Relaxed point defects in La2GaN3 (C2/c)

Each is one defect in a periodic cell, named by the atoms that it adds and removes. Nearby atoms may have rearranged, and its site needn't be the most stable one. Unless it was free, the lattice is the bulk crystal's, which may come from another functional.

One N vacancy (Ga12La24N35, charge +3), loosely relaxed in r2SCAN:
71
Lattice="-8.5699 -5.4662 -0.004 -8.5699 5.4662 -0.004 0.7349 0 -11.9702" pbc="T T T"
N -3.772 1.123 -11.663
N -6.531 -4.379 -11.635
N -9.125 1.155 -11.459
La -6.437 1.168 -11.219
La -9.292 -4.309 -11.063
La -12.236 1.193 -11.078
N -8.94 -1.984 -10.404
N -3.31 -1.92 -10.413
N -6.149 3.491 -10.399
La -12.251 -2.297 -10.207
La -6.457 -2.259 -10.194
Ga -9.463 -0.184 -10.185
La -9.404 3.292 -10.22
Ga -3.638 -0.007 -10.057
Ga -14.995 -0.039 -10.033
N -5.351 0.107 -9.132
N -8.022 -5.453 -8.985
N -13.686 1.01 -8.977
N -2.357 1.01 -8.985
N -10.69 0.118 -8.84
Ga -12.401 -0.007 -7.91
Ga -1.046 -0.037 -7.931
La -9.586 -2.261 -7.772
La -3.786 -2.299 -7.762
Ga -6.575 -0.185 -7.782
La -6.631 3.293 -7.748
N -7.105 -1.983 -7.559
N -12.723 -1.92 -7.553
N -9.888 3.493 -7.564
La -6.753 -4.309 -6.902
La -3.808 1.192 -6.886
La -9.605 1.169 -6.749
N -6.905 1.156 -6.509
N -9.503 -4.376 -6.331
N -12.264 1.123 -6.305
N -4.154 -1.062 -5.707
N -6.896 4.386 -5.652
N -9.821 -1.111 -5.618
La -12.464 -1.142 -5.068
La -9.595 4.325 -5.07
La -6.802 -1.215 -4.999
N -3.609 1.952 -4.454
N -6.446 -3.525 -4.406
N -9.285 1.933 -4.367
La -9.696 -3.229 -4.186
La -12.537 2.277 -4.169
Ga -3.937 0.028 -4.082
La -6.822 2.268 -4.14
Ga -15.328 0.017 -4.033
Ga -9.637 -0.007 -4.009
N -5.567 0.086 -3.076
N -14.081 -1.071 -2.962
N -8.384 -1.13 -2.998
N -2.687 -1.073 -3.034
N -8.385 5.449 -2.997
N -11.201 0.092 -2.918
Ga -7.133 -0.008 -1.986
Ga -1.443 0.019 -1.963
Ga -12.832 0.031 -1.912
La -9.948 2.267 -1.855
La -7.077 -3.231 -1.808
La -4.236 2.28 -1.825
N -10.328 -3.524 -1.592
N -7.483 1.932 -1.631
N -13.164 1.955 -1.542
La -9.968 -1.216 -0.997
La -4.303 -1.141 -0.93
La -7.173 4.327 -0.927
N -6.954 -1.112 -0.376
N -12.617 -1.059 -0.288
N -9.877 4.387 -0.345

One N vacancy (Ga12La24N35, charge -3), relaxed in r2SCAN:
71
Lattice="-8.5699 -5.4662 -0.004 -8.5699 5.4662 -0.004 0.7349 0 -11.9702" pbc="T T T"
N -6.489 -4.399 -11.642
N -9.479 1.124 -11.647
N -3.775 1.075 -11.649
La -6.393 1.13 -11.08
La -12.188 1.154 -11.069
La -9.197 -4.328 -11.009
N -8.927 -1.886 -10.448
N -3.175 -1.917 -10.431
N -6.019 3.465 -10.422
La -12.18 -2.257 -10.152
La -9.302 3.194 -10.163
La -6.508 -2.267 -10.105
Ga -9.288 0.006 -10.046
Ga -3.556 -0.001 -10.023
Ga -15.113 0.042 -9.892
N -10.889 -0.11 -8.996
N -5.158 -0.126 -8.971
N -8.02 1.067 -8.979
N -13.662 1.172 -8.987
N -2.394 1.182 -8.969
Ga -0.931 0.05 -8.079
La -9.541 -2.264 -7.855
Ga -12.488 -0.001 -7.938
Ga -6.754 0.002 -7.914
La -3.858 -2.261 -7.811
La -6.724 3.193 -7.804
N -12.862 -1.918 -7.526
N -7.118 -1.888 -7.5
N -10.019 3.471 -7.531
La -6.85 -4.328 -6.955
La -9.644 1.136 -6.879
La -3.853 1.149 -6.888
N -9.547 -4.397 -6.322
N -12.267 1.074 -6.312
N -6.55 1.118 -6.316
N -9.879 -1.125 -5.623
N -4.107 -1.103 -5.628
N -7.01 4.347 -5.639
La -9.642 4.31 -5.194
La -12.474 -1.154 -5.107
La -6.747 -1.172 -5.096
N -6.42 -3.524 -4.455
N -9.28 1.917 -4.44
N -3.591 1.954 -4.408
La -9.685 -3.225 -4.198
La -12.528 2.253 -4.195
La -6.828 2.267 -4.185
Ga -15.364 0.025 -4.057
Ga -9.642 0.001 -4.041
Ga -3.916 0.021 -4.035
N -8.376 -5.313 -2.983
N -14.097 -1.06 -3.006
N -8.387 -1.088 -2.995
N -2.657 -1.066 -2.992
N -11.235 0.143 -2.982
N -5.523 0.081 -2.994
Ga -12.845 0.026 -1.954
Ga -7.13 0.001 -1.95
Ga -1.404 0.024 -1.932
La -7.087 -3.223 -1.792
La -9.942 2.264 -1.816
La -4.251 2.251 -1.796
N -7.479 1.922 -1.568
N -13.188 1.955 -1.577
N -10.358 -3.526 -1.541
La -10.024 -1.175 -0.89
La -4.297 -1.155 -0.889
La -7.126 4.311 -0.807
N -12.656 -1.103 -0.364
N -6.909 -1.123 -0.359
N -9.758 4.35 -0.346

One N vacancy (Ga12La24N35, charge +1), loosely relaxed in r2SCAN:
71
Lattice="-8.5699 -5.4662 -0.004 -8.5699 5.4662 -0.004 0.7349 0 -11.9702" pbc="T T T"
N -6.705 -4.36 -11.579
N -9.499 1.102 -11.64
N -3.721 1.112 -11.624
La -9.352 -4.253 -11.191
La -12.182 1.143 -11.055
La -6.383 1.143 -11.054
N -3.238 -1.966 -10.41
N -8.962 -1.941 -10.422
N -6.212 3.563 -10.347
La -6.484 -2.263 -10.165
La -12.199 -2.243 -10.162
La -9.328 3.145 -10.221
Ga -9.299 -0.028 -10.033
Ga -3.523 -0.031 -10.031
Ga -15.177 0 -9.939
N -10.921 -0.043 -9
N -5.113 -0.037 -8.957
N -8.018 1.03 -8.983
N -2.208 1.037 -9.014
N -13.829 1.034 -8.948
Ga -0.862 0 -8.023
Ga -12.514 -0.032 -7.929
Ga -6.739 -0.027 -7.93
La -9.552 -2.261 -7.797
La -3.84 -2.245 -7.797
La -6.707 3.147 -7.736
N -9.826 3.562 -7.615
N -12.799 -1.966 -7.549
N -7.073 -1.941 -7.539
La -9.65 1.143 -6.908
La -3.853 1.143 -6.904
La -6.686 -4.251 -6.77
N -9.332 -4.36 -6.385
N -12.318 1.111 -6.336
N -6.546 1.101 -6.323
N -9.816 -1.084 -5.661
N -4.065 -1.1 -5.669
N -6.93 4.371 -5.636
La -12.474 -1.171 -5.09
La -6.752 -1.121 -5.072
La -9.595 4.328 -5.135
N -6.429 -3.516 -4.392
N -3.54 1.933 -4.444
N -9.298 1.95 -4.448
La -9.658 -3.203 -4.19
La -12.523 2.264 -4.171
La -6.835 2.264 -4.154
Ga -3.906 0.018 -4.05
Ga -15.339 0.007 -4.013
Ga -9.642 0.028 -4.05
N -8.389 -5.377 -2.999
N -14.099 -1.1 -2.981
N -8.386 -1.066 -2.995
N -2.676 -1.103 -3.007
N -11.248 0.091 -2.986
N -5.525 0.092 -3.006
Ga -1.435 0.006 -1.977
Ga -12.866 0.019 -1.939
Ga -7.13 0.028 -1.94
La -7.113 -3.202 -1.805
La -9.937 2.265 -1.835
La -4.251 2.264 -1.819
N -10.347 -3.517 -1.6
N -13.232 1.935 -1.547
N -7.475 1.95 -1.542
La -4.3 -1.167 -0.9
La -10.023 -1.122 -0.918
La -7.181 4.327 -0.855
N -9.839 4.372 -0.353
N -12.704 -1.1 -0.322
N -6.955 -1.085 -0.329

One N vacancy (Ga12La24N35, charge -1), relaxed in r2SCAN:
71
Lattice="-8.5699 -5.4662 -0.004 -8.5699 5.4662 -0.004 0.7349 0 -11.9702" pbc="T T T"
N -6.61 -4.368 -11.663
N -3.757 1.125 -11.629
N -9.19 1.084 -11.495
La -9.316 -4.346 -11.062
La -6.465 1.171 -11.098
La -12.015 1.166 -11.018
N -9.034 -2.073 -10.477
N -3.252 -1.916 -10.409
N -6.094 3.549 -10.418
La -12.154 -2.253 -10.18
La -6.488 -2.273 -10.188
Ga -14.971 0.009 -10.057
La -9.298 3.319 -10.137
Ga -3.635 -0.01 -10.032
Ga -9.062 -0.087 -9.89
N -10.771 0.018 -8.979
N -5.261 -0.035 -8.982
N -13.662 1.053 -9.027
N -8.022 5.442 -8.987
N -2.38 1.05 -8.939
Ga -6.981 -0.071 -8.085
Ga -12.403 -0.008 -7.936
Ga -1.07 0.007 -7.911
La -9.553 -2.276 -7.773
La -3.873 -2.251 -7.789
La -6.735 3.335 -7.832
N -12.773 -1.916 -7.561
N -7.035 -2.073 -7.483
N -9.937 3.549 -7.547
La -6.722 -4.345 -6.901
La -9.576 1.176 -6.868
La -4.031 1.164 -6.945
N -6.835 1.088 -6.475
N -9.427 -4.367 -6.308
N -12.285 1.119 -6.333
N -9.797 -1.116 -5.65
N -4.163 -1.073 -5.676
N -7.01 4.331 -5.579
La -6.781 -1.19 -5.165
La -12.478 -1.148 -5.084
La -9.597 4.326 -5.089
N -3.652 1.954 -4.461
N -6.383 -3.529 -4.426
N -9.305 1.934 -4.398
La -9.708 -3.206 -4.17
La -6.852 2.219 -4.222
La -12.504 2.27 -4.178
Ga -3.942 0.028 -4.067
Ga -15.347 0.021 -4.026
Ga -9.631 0.001 -4.037
N -8.39 -5.247 -3.004
N -14.103 -1.066 -2.961
N -8.381 -1.099 -2.998
N -2.664 -1.068 -3.038
N -11.251 0.05 -3.015
N -5.505 0.067 -2.955
Ga -7.137 0.002 -1.955
Ga -1.424 0.021 -1.968
Ga -12.832 0.03 -1.929
La -7.064 -3.209 -1.827
La -9.91 2.224 -1.784
La -4.269 2.266 -1.823
N -10.391 -3.531 -1.569
N -7.466 1.94 -1.599
N -13.121 1.957 -1.543
La -4.287 -1.148 -0.915
La -7.165 4.322 -0.903
La -9.997 -1.19 -0.841
N -9.772 4.332 -0.409
N -12.621 -1.066 -0.315
N -6.977 -1.116 -0.34

One N vacancy (Ga12La24N35, charge +2, atomic moments summing to 0.5 μB), loosely relaxed in r2SCAN:
71
Lattice="-8.5699 -5.4662 -0.004 -8.5699 5.4662 -0.004 0.7349 0 -11.9702" pbc="T T T"
N -6.702 -4.353 -11.593
N -9.51 1.108 -11.631
N -3.712 1.117 -11.622
La -9.345 -4.255 -11.213
La -6.381 1.142 -11.054
La -12.128 1.156 -11.076
N -3.232 -1.964 -10.408
N -8.968 -1.944 -10.421
N -6.236 3.569 -10.342
La -6.484 -2.25 -10.172
La -12.175 -2.242 -10.168
La -9.319 3.15 -10.236
Ga -15.004 -0.006 -10.047
Ga -9.296 -0.029 -10.028
Ga -3.529 -0.038 -10.038
N -10.917 -0.039 -8.992
N -5.12 -0.036 -8.967
N -8.019 1.033 -8.983
N -2.205 1.026 -9.02
N -13.833 1.026 -8.94
Ga -12.509 -0.039 -7.923
Ga -6.742 -0.028 -7.934
Ga -1.035 -0.007 -7.915
La -9.551 -2.25 -7.788
La -3.861 -2.243 -7.792
La -6.715 3.151 -7.721
N -12.805 -1.965 -7.552
N -9.802 3.566 -7.621
N -7.068 -1.944 -7.54
La -9.655 1.142 -6.907
La -3.908 1.155 -6.885
La -6.692 -4.253 -6.747
N -9.335 -4.354 -6.37
N -12.327 1.117 -6.339
N -6.534 1.11 -6.332
N -9.81 -1.077 -5.663
N -4.07 -1.101 -5.67
N -6.929 4.374 -5.633
La -12.475 -1.166 -5.08
La -6.758 -1.116 -5.073
La -9.585 4.309 -5.085
N -6.429 -3.519 -4.401
N -9.294 1.948 -4.439
N -3.546 1.933 -4.44
La -9.668 -3.192 -4.174
La -12.52 2.265 -4.17
Ga -3.906 0.016 -4.05
La -6.821 2.256 -4.147
Ga -15.334 0.005 -4.012
Ga -9.64 0.026 -4.048
N -8.389 -5.388 -3
N -14.102 -1.103 -2.98
N -8.386 -1.074 -2.994
N -2.673 -1.105 -3.008
N -11.247 0.077 -2.985
N -5.528 0.085 -3.009
Ga -1.439 0.004 -1.978
Ga -12.866 0.016 -1.94
Ga -7.132 0.027 -1.941
La -7.104 -3.192 -1.817
La -9.952 2.256 -1.843
La -4.252 2.266 -1.822
N -10.346 -3.521 -1.59
N -13.225 1.934 -1.553
N -7.48 1.949 -1.55
La -4.3 -1.165 -0.91
La -10.017 -1.116 -0.918
La -7.19 4.308 -0.905
N -9.838 4.374 -0.356
N -12.7 -1.101 -0.319
N -6.956 -1.077 -0.327

One N vacancy (Ga12La24N35, charge -2, atomic moments summing to 0.5 μB), loosely relaxed in r2SCAN:
71
Lattice="-8.5699 -5.4662 -0.004 -8.5699 5.4662 -0.004 0.7349 0 -11.9702" pbc="T T T"
N -6.505 -4.384 -11.643
N -9.483 1.12 -11.642
N -3.761 1.074 -11.647
La -6.381 1.14 -11.074
La -12.166 1.154 -11.07
La -9.216 -4.312 -11.022
N -8.928 -1.904 -10.45
N -3.166 -1.92 -10.43
N -6.038 3.484 -10.439
La -9.283 3.194 -10.183
La -12.177 -2.253 -10.149
La -6.484 -2.264 -10.128
Ga -9.284 -0.005 -10.041
Ga -3.548 -0.006 -10.023
Ga -15.065 0 -9.925
N -10.888 -0.128 -8.991
N -5.152 -0.137 -8.972
N -8.019 1.061 -8.98
N -13.668 1.165 -8.995
N -2.374 1.169 -8.966
Ga -0.975 -0.001 -8.041
Ga -12.492 -0.005 -7.938
Ga -6.754 -0.005 -7.92
La -9.555 -2.266 -7.832
La -3.861 -2.252 -7.814
La -6.756 3.197 -7.78
N -12.872 -1.921 -7.53
N -7.11 -1.905 -7.503
N -10.001 3.483 -7.515
La -6.824 -4.312 -6.938
La -9.656 1.141 -6.887
La -3.871 1.153 -6.89
N -9.529 -4.382 -6.321
N -12.283 1.075 -6.315
N -6.547 1.117 -6.321
N -9.856 -1.12 -5.635
N -4.106 -1.103 -5.626
N -7.007 4.361 -5.644
La -9.654 4.319 -5.161
La -12.482 -1.155 -5.104
La -6.752 -1.164 -5.094
N -6.434 -3.525 -4.466
N -9.284 1.928 -4.437
N -3.587 1.953 -4.403
La -9.683 -3.217 -4.189
La -12.535 2.256 -4.196
La -6.827 2.266 -4.177
Ga -15.366 0.025 -4.056
Ga -9.639 0.008 -4.046
Ga -3.922 0.022 -4.032
N -8.382 -5.319 -2.988
N -14.103 -1.064 -3.008
N -8.387 -1.084 -2.995
N -2.662 -1.066 -2.984
N -11.236 0.113 -2.99
N -5.532 0.086 -2.996
Ga -12.846 0.024 -1.957
Ga -7.134 0.008 -1.946
Ga -1.405 0.025 -1.933
La -7.088 -3.216 -1.802
La -9.943 2.266 -1.82
La -4.242 2.253 -1.794
N -7.484 1.93 -1.563
N -13.189 1.952 -1.585
N -10.343 -3.526 -1.526
La -10.024 -1.167 -0.894
La -4.29 -1.158 -0.889
La -7.117 4.322 -0.837
N -12.658 -1.102 -0.364
N -6.925 -1.117 -0.352
N -9.765 4.365 -0.341

One La vacancy (Ga12La23N36, charge -3), relaxed in r2SCAN:
71
Lattice="-8.5699 -5.4662 -0.004 -8.5699 5.4662 -0.004 0.7349 0 -11.9702" pbc="T T T"
N -9.405 1.087 -11.622
N -3.754 1.109 -11.646
N -6.75 -4.388 -11.481
La -9.229 -4.337 -11.112
La -12.036 1.118 -11.094
La -6.424 1.261 -11.131
N -8.902 -1.96 -10.431
N -3.272 -1.954 -10.43
N -5.997 3.559 -10.417
La -6.439 -2.286 -10.336
La -12.131 -2.282 -10.178
Ga -3.561 -0.02 -10.059
La -9.338 3.211 -10.148
Ga -14.976 -0.034 -9.967
Ga -9.225 -0.039 -10.034
N -10.833 -0.085 -8.969
N -7.999 1.083 -8.976
N -2.255 1.053 -9.017
N -5.086 -0.01 -8.891
N -13.699 1.055 -8.941
N -8.004 5.196 -8.916
Ga -12.448 -0.044 -7.914
Ga -6.743 -0.029 -7.934
Ga -1.048 -0.041 -7.924
La -9.53 -2.265 -7.773
La -3.944 -2.269 -7.811
La -6.669 3.182 -7.774
N -7.07 -1.947 -7.559
N -10.047 3.506 -7.574
N -12.756 -1.972 -7.546
La -6.784 -4.34 -6.889
La -3.862 1.145 -6.88
La -9.65 1.17 -6.903
N -9.437 -4.374 -6.336
N -12.274 1.078 -6.308
N -6.609 1.102 -6.303
N -9.744 -1.087 -5.685
N -6.903 4.359 -5.651
N -4.11 -1.108 -5.624
La -6.786 -1.129 -5.053
La -9.756 4.309 -5.082
La -12.448 -1.2 -5.047
N -6.498 -3.519 -4.583
N -9.367 1.98 -4.453
N -3.528 1.93 -4.417
La -12.645 2.211 -4.154
Ga -9.652 0.06 -4.087
La -6.906 2.331 -4.138
La -9.471 -3.212 -4.034
Ga -3.957 0.039 -4.026
Ga -15.392 0.092 -4.027
N -11.257 -0.045 -3.088
N -8.535 5.358 -3.148
N -14.118 -0.971 -2.977
N -8.414 -0.961 -3.036
N -5.581 0.166 -3.021
N -2.789 -1.109 -2.948
Ga -1.505 -0.009 -1.961
Ga -7.177 0.07 -1.963
Ga -12.766 0.007 -1.926
La -10.007 2.283 -1.79
La -4.249 2.267 -1.797
N -10.39 -3.558 -1.592
N -7.504 2.037 -1.589
N -12.849 1.897 -1.481
La -4.56 -1.278 -0.967
La -9.859 -1.227 -0.934
La -7.203 4.57 -0.942
N -12.573 -1.13 -0.335
N -7.012 -0.895 -0.282
N -9.756 4.375 -0.346

One Ga vacancy (Ga11La24N36, charge -3), loosely relaxed in r2SCAN:
71
Lattice="-8.5699 -5.4662 -0.004 -8.5699 5.4662 -0.004 0.7349 0 -11.9702" pbc="T T T"
N -9.54 1.079 -11.698
N -3.608 1.109 -11.659
N -6.592 -4.38 -11.628
La -9.199 -4.289 -11.077
La -12.152 1.173 -11.086
La -6.419 1.148 -10.953
N -3.237 -1.967 -10.407
N -8.916 -1.889 -10.399
N -6.012 3.529 -10.435
La -12.153 -2.256 -10.175
La -9.344 3.25 -10.167
Ga -14.978 -0.025 -10.019
Ga -3.536 -0.015 -10.034
Ga -9.281 0.055 -10.019
La -6.471 -2.097 -9.918
N -8.161 1.353 -9.094
N -10.889 -0.061 -8.988
N -5.158 -0.026 -9.033
N -13.724 1.074 -8.989
N -2.25 1.075 -9.001
N -8.032 5.3 -9.004
Ga -12.479 -0.038 -7.93
Ga -1.056 -0.034 -7.92
La -9.59 -2.338 -7.793
La -3.835 -2.307 -7.809
La -6.758 3.023 -7.78
N -12.823 -1.95 -7.554
N -7.247 -2.24 -7.539
N -10.016 3.517 -7.525
La -9.542 1.126 -6.969
La -4.119 1.083 -6.967
La -6.768 -4.44 -6.89
N -9.406 -4.433 -6.306
N -12.311 1.079 -6.327
N -6.513 1.21 -6.186
N -9.775 -1.093 -5.679
N -4.2 -1.113 -5.654
N -7.039 4.309 -5.595
La -6.82 -1.115 -5.467
La -12.456 -1.211 -5.099
La -9.623 4.284 -5.091
N -6.439 -3.542 -4.452
N -9.318 1.941 -4.436
N -3.531 1.938 -4.425
La -9.603 -3.211 -4.205
La -12.607 2.253 -4.208
Ga -9.614 0.025 -4.061
Ga -3.958 0.03 -4.051
La -6.822 2.27 -4.146
Ga -15.354 0.013 -4.035
N -8.381 -5.356 -2.984
N -14.089 -1.072 -2.991
N -2.676 -1.068 -3.011
N -8.351 -1.044 -3.014
N -11.243 0.037 -3.025
N -5.43 0.197 -2.831
Ga -12.836 0.019 -1.954
Ga -1.421 0.029 -1.957
Ga -7.12 0.047 -1.93
La -7.097 -3.171 -1.765
La -9.974 2.262 -1.82
La -4.171 2.272 -1.818
N -10.264 -3.495 -1.569
N -13.195 1.943 -1.581
N -7.53 1.958 -1.515
La -9.971 -1.119 -0.89
La -4.306 -1.125 -0.903
La -7.149 4.294 -0.884
N -9.8 4.383 -0.371
N -12.655 -1.092 -0.341
N -6.953 -1.075 -0.324

One Ga vacancy (Ga11La24N36, charge -2, atomic moments summing to 0.7 μB), relaxed in r2SCAN:
71
Lattice="-8.5699 -5.4662 -0.004 -8.5699 5.4662 -0.004 0.7349 0 -11.9702" pbc="T T T"
N -9.467 1.094 -11.668
N -3.635 1.116 -11.655
N -6.604 -4.369 -11.629
La -9.195 -4.281 -11.08
La -12.152 1.173 -11.074
La -6.404 1.154 -10.976
N -3.247 -1.961 -10.415
N -8.902 -1.888 -10.38
N -6.004 3.539 -10.448
La -12.141 -2.249 -10.189
La -9.359 3.245 -10.179
Ga -14.974 -0.01 -10.033
Ga -9.256 0.048 -9.999
Ga -3.546 -0.012 -10.032
La -6.468 -2.082 -9.908
N -8.106 1.342 -9.059
N -10.872 -0.031 -8.982
N -5.156 -0.013 -9.006
N -13.718 1.072 -8.991
N -2.248 1.069 -8.995
N -8.012 5.263 -8.988
Ga -12.463 -0.036 -7.928
Ga -1.043 -0.04 -7.919
La -6.752 3.117 -7.867
La -9.575 -2.324 -7.786
La -3.832 -2.306 -7.798
N -12.813 -1.961 -7.56
N -7.227 -2.254 -7.509
N -10.015 3.519 -7.518
La -4.043 1.087 -7.011
La -6.748 -4.452 -6.888
La -9.502 1.13 -6.94
N -9.431 -4.432 -6.304
N -12.337 1.073 -6.316
N -6.756 1.213 -6.229
N -9.784 -1.106 -5.663
N -4.224 -1.105 -5.667
N -7.006 4.287 -5.579
La -6.821 -1.198 -5.398
La -12.464 -1.203 -5.094
La -9.618 4.292 -5.088
N -3.578 1.932 -4.47
N -6.442 -3.544 -4.444
N -9.329 1.939 -4.411
La -9.64 -3.222 -4.202
La -12.589 2.251 -4.203
Ga -9.619 0.012 -4.05
Ga -3.964 0.026 -4.071
La -6.848 2.241 -4.15
Ga -15.349 0.006 -4.028
N -8.378 -5.372 -2.977
N -14.086 -1.079 -2.979
N -8.342 -1.063 -3.026
N -2.677 -1.058 -3.024
N -11.227 0.021 -2.992
N -5.449 0.189 -2.872
Ga -1.425 0.034 -1.958
Ga -12.831 0.024 -1.944
Ga -7.118 0.035 -1.945
La -7.098 -3.171 -1.773
La -9.975 2.269 -1.829
La -4.19 2.276 -1.828
N -10.281 -3.494 -1.573
N -13.184 1.948 -1.578
N -7.517 1.963 -1.571
La -9.962 -1.119 -0.888
La -4.301 -1.119 -0.907
La -7.148 4.308 -0.901
N -9.822 4.389 -0.367
N -12.639 -1.081 -0.332
N -6.952 -1.06 -0.326

One interstitial N atom (Ga12La24N37, charge +1), loosely relaxed in r2SCAN:
73
Lattice="-8.5699 -5.4662 -0.004 -8.5699 5.4662 -0.004 0.7349 0 -11.9702" pbc="T T T"
N -3.597 1.068 -11.769
N -9.423 1.027 -11.669
N -6.527 -4.33 -11.591
La -12.126 1.2 -11.081
La -6.392 1.191 -11.069
La -9.03 -4.356 -10.928
N -8.821 -1.923 -10.395
N -3.168 -1.919 -10.396
N -6.031 3.541 -10.393
La -12.097 -2.23 -10.199
La -6.362 -2.188 -10.162
La -9.299 3.168 -10.16
Ga -14.889 -0.001 -9.98
Ga -9.224 -0.025 -10.027
Ga -3.46 -0.031 -10.02
N -5.12 0.061 -9.057
N -10.843 -0.121 -9.002
N -13.672 1.116 -8.954
N -7.996 1.103 -9.004
N -2.243 1.098 -8.999
N -7.934 5.374 -8.908
Ga -6.723 0.018 -7.955
Ga -12.428 -0.009 -7.933
Ga -1.023 -0.014 -7.916
La -3.84 -2.251 -7.771
La -9.516 -2.24 -7.798
La -6.71 3.23 -7.817
N -7.029 -1.904 -7.569
N -12.812 -1.913 -7.53
N -9.939 3.532 -7.531
La -6.742 -4.289 -6.876
La -9.613 1.149 -6.872
La -3.901 1.197 -6.904
N -9.48 -4.342 -6.316
N -12.233 1.111 -6.329
N -6.593 1.121 -6.349
N -4.069 -1.069 -5.673
N -9.753 -1.106 -5.644
N -7.046 4.4 -5.619
La -12.523 -1.114 -5.095
La -6.782 -1.144 -5.083
La -9.665 4.313 -5.121
N -6.433 -3.489 -4.458
N -9.308 1.908 -4.414
N -3.636 1.97 -4.421
La -6.886 2.262 -4.253
La -9.742 -3.204 -4.217
La -12.509 2.289 -4.185
Ga -3.925 0.029 -4.054
Ga -9.658 -0.021 -4.004
Ga -15.442 0.083 -4.029
N -5.568 0.031 -3.059
N -2.661 -1.125 -3.038
N -14.186 -1.009 -3.009
N -11.297 -0.032 -2.996
N -8.469 -5.086 -2.935
N -8.463 -1.117 -2.871
Ga -12.922 0.101 -1.978
La -4.546 2.357 -1.981
Ga -1.435 -0.113 -1.899
Ga -7.149 0.016 -1.929
La -7.034 -3.127 -1.817
La -9.895 2.19 -1.798
N -13.176 2.011 -1.632
N -7.411 1.96 -1.588
N -10.789 -3.846 -1.285
La -4.256 -1.143 -0.975
La -10.259 -1.226 -0.826
La -7.13 4.36 -0.836
N -6.775 -1.035 -0.316
N -12.838 -0.919 -0.332
N -9.689 4.24 -0.339
N -3.164 1.92 -0.127

One interstitial N atom (Ga12La24N37, charge +3), loosely relaxed in r2SCAN:
73
Lattice="-8.5699 -5.4662 -0.004 -8.5699 5.4662 -0.004 0.7349 0 -11.9702" pbc="T T T"
N -6.685 -4.391 -11.635
N -9.363 0.986 -11.594
N -3.815 1.096 -11.632
La -11.898 1.063 -11.076
La -6.458 1.158 -11.125
La -9.136 -4.337 -11.046
La -5.877 -2.351 -10.396
N -3.271 -1.95 -10.433
N -6.05 3.536 -10.446
La -12.28 -2.301 -10.223
La -9.298 3.258 -10.121
Ga -14.973 -0.018 -10.027
Ga -3.576 -0.016 -10.033
N -8.492 -1.823 -9.862
Ga -9.179 0.103 -9.868
N -5.207 -0.175 -8.961
N -10.821 -0.149 -8.963
N -13.699 1.029 -8.966
N -2.339 1.059 -8.979
N -8.034 5.205 -8.993
N -8.014 1.333 -8.942
N -7.88 -2.375 -8.799
Ga -6.792 0.192 -8.002
Ga -12.456 -0.013 -7.894
Ga -1.071 -0.005 -7.927
N -7.402 -1.714 -7.763
La -6.713 3.287 -7.782
La -3.774 -2.286 -7.722
La -10.15 -2.313 -7.581
N -12.742 -1.947 -7.492
N -9.997 3.553 -7.492
La -6.92 -4.294 -6.922
La -4.069 1.079 -6.826
La -9.596 1.18 -6.804
N -9.367 -4.372 -6.321
N -12.215 1.11 -6.305
N -6.575 1.089 -6.302
N -6.937 4.434 -5.658
N -9.855 -1.086 -5.598
N -4.171 -1.124 -5.615
La -9.601 4.347 -5.062
La -12.526 -1.134 -5.03
La -6.767 -1.127 -5.026
N -6.448 -3.485 -4.452
N -9.284 1.943 -4.394
N -3.574 1.936 -4.435
La -12.53 2.261 -4.182
La -6.819 2.287 -4.156
La -9.676 -3.213 -4.125
Ga -15.347 0.058 -4.055
Ga -9.631 0.021 -4.004
Ga -3.912 0.017 -4.022
N -8.377 -5.372 -2.989
N -8.368 -1.103 -2.995
N -2.65 -1.066 -2.991
N -14.1 -1.042 -2.98
N -5.553 0.064 -3.043
N -11.179 0.031 -2.887
Ga -7.118 0.019 -1.963
La -7.075 -3.22 -1.861
Ga -12.839 0.023 -1.929
Ga -1.404 0.037 -1.925
La -9.923 2.265 -1.803
La -4.225 2.252 -1.786
N -7.483 1.938 -1.561
N -10.309 -3.511 -1.512
N -13.163 1.939 -1.525
La -9.979 -1.139 -0.971
La -4.214 -1.143 -0.931
La -7.147 4.335 -0.907
N -6.938 -1.104 -0.373
N -12.598 -1.125 -0.332
N -9.828 4.407 -0.313
